Relaxed structures from a DFT study of these cases:
- the sublimation In2(C2H7N2)2(Me)4(s) → In2(C2H7N2)2(Me)4(g) (C2H7N2 has SMILES CN(C)[NH-]); molecular crystal, 1 formula unit per primitive cell, hypothetical packing copied from the Ga analogue
- the sublimation 1/2 In2(C2H7N2)2(Me)4(s) → InC4H13N2(g) (C2H7N2 has SMILES CN(C)[NH-]); molecular crystal, 1 formula unit per primitive cell, hypothetical packing copied from the Ga analogue
- gaseous In2(C2H7N2)2(Me)4 in the saturated vapor over solid In2(C2H7N2)2(Me)4 (C2H7N2 has SMILES CN(C)[NH-]); molecular crystal, 1 formula unit per primitive cell, hypothetical packing copied from the Ga analogue
- gaseous InC4H13N2 in the saturated vapor over solid In2(C2H7N2)2(Me)4 (C2H7N2 has SMILES CN(C)[NH-]); molecular crystal, 1 formula unit per primitive cell, hypothetical packing copied from the Ga analogue
- gaseous In2(C2H7N2)2(Me)4 (C2H7N2 has SMILES CN(C)[NH-]); 1 formula unit per primitive cell, hypothetical packing copied from the Ga analogue
- gaseous InC4H13N2, the monomer of In2(C2H7N2)2(Me)4 (C2H7N2 has SMILES CN(C)[NH-]); 1 formula unit per primitive cell, hypothetical packing copied from the Ga analogue

They can include metastable forms, forms that only their symmetry keeps from distorting, and reference structures, such as a clean host or a free molecule. Many lattices were held, and may come from another functional.

The crystal (InC4H13N2), relaxed in rev-vdW-DF2 with the lattice free:
{"group": "P-1", "cell": {"a": 6.832, "b": 8.149, "c": 8.258, "alpha": 115.78, "beta": 95.91, "gamma": 104.67}, "sites": [["C", "2i", 0.2075, 0.388, 0.3502], ["C", "2i", 0.2378, 0.7222, 0.4986], ["C", "2i", 0.2472, 0.2473, 0.7571], ["C", "2i", 0.2593, 0.9133, 0.0556], ["H", "2i", 0.1154, 0.2437, 0.2354], ["H", "2i", 0.1708, 0.8299, 0.4934], ["H", "2i", 0.1906, 0.1556, 0.6059], ["H", "2i", 0.1931, 0.3888, 0.4821], ["H", "2i", 0.2039, 0.9862, 0.9848], ["H", "2i", 0.22, 0.7133, 0.6258], ["H", "2i", 0.3147, 0.5876, 0.1792], ["H", "2i", 0.3357, 0.3947, 0.7864], ["H", "2i", 0.3399, 0.8213, 0.9674], ["H", "2i", 0.3509, 0.1892, 0.811], ["H", "2i", 0.3719, 0.0236, 0.1873], ["H", "2i", 0.3742, 0.4163, 0.344], ["H", "2i", 0.4074, 0.7726, 0.5039], ["In", "2i", 0.0061, 0.7299, 0.1031], ["N", "2i", 0.1277, 0.5332, 0.3375], ["N", "2i", 0.1553, 0.542, 0.1698]]}

A free molecule (8 C, 26 H, 2 In and 4 N atoms), relaxed in rev-vdW-DF2:
40
pbc="F F F"
H 3.58 1.808 -0.721
H 2.212 2.097 -1.854
H 2.865 3.45 -0.893
H 3.097 1.982 1.757
H 2.413 3.613 1.427
H 1.413 2.385 2.246
H -3.58 -1.808 0.721
H -2.212 -2.097 1.854
H -2.865 -3.45 0.893
H -3.097 -1.982 -1.757
H -2.413 -3.613 -1.427
H -1.413 -2.385 -2.246
H 1.481 -1.36 3.106
H 0.531 -2.445 2.044
H -0.161 -1.86 3.587
H -1.192 2.683 1.348
H -1.143 2.33 3.102
H -2.499 1.727 2.113
H -1.481 1.36 -3.106
H -0.531 2.445 -2.044
H 0.161 1.86 -3.587
H 1.192 -2.683 -1.348
H 1.143 -2.33 -3.102
H 2.499 -1.727 -2.113
H 2.211 0.169 0.419
H -2.211 -0.169 -0.419
N 1.659 2.105 0.176
N -1.659 -2.105 -0.176
C 2.631 2.375 -0.876
C 2.174 2.54 1.468
C -2.631 -2.375 0.876
C -2.174 -2.54 -1.468
C 0.473 -1.59 2.732
C -1.418 1.93 2.116
C -0.473 1.59 -2.732
C 1.418 -1.93 -2.116
N 1.34 0.699 0.212
N -1.34 -0.699 -0.212
In -0.321 0.115 1.644
In 0.321 -0.115 -1.644

A free molecule (4 C, 13 H, 1 In and 2 N atoms), relaxed in rev-vdW-DF2:
20
pbc="F F F"
H -0.78 0.821 -1.366
H -2.887 1.114 -0.059
H -2.491 -0.459 0.709
H -2.708 0.999 1.727
H -1.069 2.905 -0.022
H -0.994 2.687 1.762
H 0.482 2.468 0.769
H 2.694 -1.409 -2.768
H 1.037 -0.985 -3.297
H 1.425 -2.658 -2.794
H 1.018 -1.078 2.133
H 2.69 -1.495 1.623
H 1.42 -2.745 1.597
N -0.358 0.375 -0.534
N -0.888 0.888 0.676
In 1.085 -1.09 -0.565
C -2.319 0.624 0.768
C -0.604 2.313 0.803
C 1.625 -1.596 -2.601
C 1.623 -1.678 1.441
